Relaxed surfaces of Y2WO6 (P212121)

Miller indices refer to the conventional cell with roughly a = 5.2 Å, b = 8.6 Å, c = 20.8 Å. A slab's termination, or an adsorbate's site, needn't be the most stable one. Unless it was free, the lattice is the bulk crystal's, which may come from another functional.

A (103) slab (144 O, 24 W and 48 Y atoms), relaxed in r2SCAN with the first 82 atoms held:
216
Lattice="8.5799 0 0 0 26.0614 0 0 0 28.9598" pbc="T T F"
Y 2.1 3.261 12.034
O 0.391 1.457 12.146
O 7.497 18.03 12.241
O 3.255 1.374 12.272
O 5.778 23.895 12.281
Y 6.48 16.042 12.366
Y 2.19 25.488 12.418
O 1.488 17.634 12.503
O 3.207 23.5 12.542
O 5.792 1.455 12.631
O 4.681 14.012 12.638
Y 6.39 12.207 12.75
O 0.415 23.826 12.783
Y 5.184 5.032 13.049
Y 6.454 8.601 12.991
O 4.757 10.464 12.957
Y 2.126 21.579 13.06
O 7.019 6.401 13.18
O 7.643 10.463 13.279
O 4.047 6.955 13.413
O 0.243 19.997 13.422
O 7.092 3.83 13.528
O 3.875 3.366 13.732
W 8.385 5.19 13.656
O 1.045 6.673 13.694
Y 3.396 17.505 13.789
W 0.195 18.132 13.775
O 3.245 19.804 13.77
W 4.451 1.589 13.867
O 1.57 10.572 13.86
O 5.85 20.374 13.891
O 1.083 3.688 13.98
Y 7.843 1.648 14.075
O 8.112 16.321 14.099
O 2.72 15.423 14.243
O 5.227 16.012 14.188
O 3.899 25.876 14.183
O 7.077 25.41 14.318
O 1.035 25.778 14.298
W 4.129 14.195 14.43
Y 0.737 14.411 14.431
Y 5.027 23.969 14.529
W 8.419 24.185 14.53
O 2.788 12.97 14.642
O 5.325 12.602 14.662
O 7.01 22.957 14.717
O 8.189 12.503 14.776
O 0.937 22.368 14.772
Y 3.553 10.67 14.885
O 3.822 22.059 14.861
O 5.373 8.63 14.98
O 5.86 1.747 15.1
W 0.161 10.73 15.093
O 1.56 18.006 15.069
O 8.165 8.952 15.228
O 7.535 18.576 15.189
W 4.485 20.248 15.185
Y 7.686 20.875 15.171
O 5.335 5.646 15.266
W 4.095 7.128 15.304
O 2.802 8.488 15.432
O 8.337 5.364 15.547
O 4.533 18.383 15.538
O 3.353 1.856 15.68
O 2.729 5.918 15.78
Y 0.894 7.287 15.91
Y 6.416 16.801 15.899
O 0.467 1.854 16.003
Y 2.164 3.718 15.969
Y 2.1 0.111 16.21
O 4.705 14.554 16.176
O 1.502 10.863 16.328
O 0.391 24.368 16.322
O 7.497 14.88 16.418
Y 6.48 12.892 16.542
O 5.778 20.745 16.457
Y 2.19 22.338 16.594
O 7.545 10.945 16.688
O 1.488 14.485 16.679
O 3.207 20.35 16.718
O 4.681 10.862 16.814
Y 6.39 9.057 16.926
O 0.875 8.037 7.689
O 3.384 4.359 7.987
Y 1.978 6.074 7.957
O 0.68 4.455 8.059
Y 2.198 2.603 8.401
O 1.386 20.745 8.391
O 5.957 4.48 8.496
O 7.025 9.334 8.505
O 3.441 0.733 8.636
O 0.579 0.855 8.642
Y 2.31 25.058 9.03
Y 5.377 8.078 9.115
O 3.938 6.457 9.199
O 7.257 6.944 9.241
O 5.127 16.579 9.159
W 0.008 8.307 9.261
O 4.101 9.902 9.276
Y 7.239 11.365 9.323
O 7.295 13.585 9.336
O 0.132 22.905 9.254
O 0.56 10.116 9.483
O 2.563 18.477 9.517
Y 3.357 20.719 9.463
O 3.215 22.985 9.514
W 4.571 4.692 9.572
O 1.373 13.888 9.63
Y 7.916 4.704 9.781
O 1.189 6.797 9.815
O 8.002 19.491 9.849
W 0.301 21.162 9.78
O 5.816 23.442 9.764
O 4.957 19.254 9.918
O 7.062 2.408 10.041
O 3.925 2.988 10.053
O 1.027 2.822 10.171
W 4.071 17.51 10.155
W 8.417 1.215 10.302
Y 4.951 1.07 10.427
O 6.979 26.047 10.419
Y 0.675 17.674 10.492
O 8.117 15.857 10.603
O 2.873 16.167 10.632
O 0.914 25.424 10.628
O 5.583 11.537 10.739
W 8.476 13.995 10.661
O 3.806 25.189 10.726
O 5.869 4.983 10.906
Y 7.655 23.97 10.941
O 1.686 20.954 10.96
W 4.509 23.367 10.987
O 5.396 8.706 11.127
W 4.104 10.247 11.061
O 8.257 12.096 11.133
Y 3.014 13.883 11.066
O 2.861 11.637 11.189
O 7.588 21.64 11.182
O 8.459 8.454 11.264
O 4.46 21.49 11.319
O 3.337 5.057 11.437
O 2.756 9.043 11.564
Y 6.292 19.937 11.593
Y 0.899 10.353 11.75
O 0.461 4.985 11.832
Y 2.126 6.849 11.83
O 4.757 17.598 11.909
O 1.288 14.063 12.2
O 7.366 14.131 12.348
O 3.076 24.248 16.612
O 5.578 24.317 16.759
Y 6.416 5.469 17.13
O 4.751 7.333 17.128
O 0.467 20.782 17.051
Y 5.189 1.966 17.21
O 7.046 3.276 17.396
Y 2.002 18.443 17.367
O 7.627 7.262 17.523
O 0.17 16.89 17.641
O 4.169 3.865 17.696
O 3.967 0.222 17.827
O 7.151 0.682 17.771
O 1.106 3.612 17.833
O 3.298 16.74 17.778
W 8.394 2.071 17.899
Y 7.304 24.497 17.894
Y 3.366 14.41 18.019
W 0.219 15.013 17.973
O 5.976 17.425 18
O 1.579 7.335 18.054
O 1.293 0.781 18.221
O 8.096 13.19 18.234
O 5.204 12.956 18.332
O 7.163 22.212 18.328
W 4.186 24.385 18.298
O 3.827 22.523 18.357
Y 0.661 11.248 18.533
O 2.689 12.333 18.541
Y 4.965 20.706 18.468
W 4.127 11.104 18.658
O 5.317 9.496 18.789
W 8.361 20.87 18.805
O 8.215 9.331 18.907
O 2.772 9.91 18.919
O 0.667 19.126 19.042
O 5.479 5.522 19.144
O 3.712 18.888 19.111
Y 3.626 7.614 19.178
O 1.526 14.938 19.196
W 4.591 17.218 19.18
O 5.663 24.492 19.329
W 0.281 7.626 19.387
O 7.505 15.395 19.446
O 6.853 19.902 19.443
O 4.85 2.202 19.477
Y 7.647 17.661 19.497
Y 2.949 0.953 19.637
O 3.005 24.795 19.624
O 8.391 2.416 19.684
W 4.298 4.011 19.699
O 2.967 5.375 19.718
O 4.422 15.475 19.706
Y 1.087 4.241 19.845
O 8.228 5.861 19.761
O 0.837 21.8 19.801
Y 6.6 13.322 19.93
O 4.869 11.463 20.318
O 7.731 11.585 20.324
O 2.735 2.985 20.455
O 1.667 7.838 20.463
Y 6.487 9.716 20.559
O 5.676 17.635 20.569
O 4.97 7.863 20.901
Y 6.268 6.244 21.002
O 7.674 7.96 20.973
O 5.165 4.281 21.271
